Relaxed crystal structures

KFe2S3 (Cmcm), relaxed in r2SCAN:
{"group": "Cmcm", "cell": {"a": 9.26, "b": 11.28, "c": 5.707}, "sites": [["K", "4c", 0, 0.1683, 0.25], ["Fe", "8e", 0.3492, 0, 0], ["S", "4c", 0, 0.6148, 0.25], ["S", "8g", 0.2168, 0.8893, 0.25]]}

BaCo2S3 (Cmcm), relaxed in r2SCAN:
{"group": "Cmcm", "cell": {"a": 8.909, "b": 11.051, "c": 5.39}, "sites": [["Ba", "4c", 0, 0.1875, 0.25], ["Co", "8e", 0.3414, 0, 0], ["S", "4c", 0, 0.6098, 0.25], ["S", "8g", 0.2096, 0.8799, 0.25]]}

KFe2AsS2 (Cmcm), relaxed in r2SCAN:
{"group": "Cmcm", "cell": {"a": 9.136, "b": 11.377, "c": 5.445}, "sites": [["K", "4c", 0, 0.1671, 0.25], ["Fe", "8e", 0.3463, 0, 0], ["As", "4c", 0, 0.6245, 0.25], ["S", "8g", 0.215, 0.8927, 0.25]]}

RbFe2SeS2 (Cmcm), relaxed in r2SCAN:
{"group": "Cmcm", "cell": {"a": 9.224, "b": 11.669, "c": 5.614}, "sites": [["Rb", "4c", 0, 0.1669, 0.25], ["Fe", "8e", 0.3521, 0, 0], ["Se", "4c", 0, 0.6257, 0.25], ["S", "8g", 0.2233, 0.8952, 0.25]]}

BaMn2S3 (Cmcm), relaxed in r2SCAN:
{"group": "Cmcm", "cell": {"a": 9.028, "b": 11.499, "c": 5.486}, "sites": [["Ba", "4c", 0, 0.1925, 0.25], ["Mn", "8e", 0.3397, 0, 0], ["S", "4c", 0, 0.6151, 0.25], ["S", "8g", 0.2059, 0.877, 0.25]]}
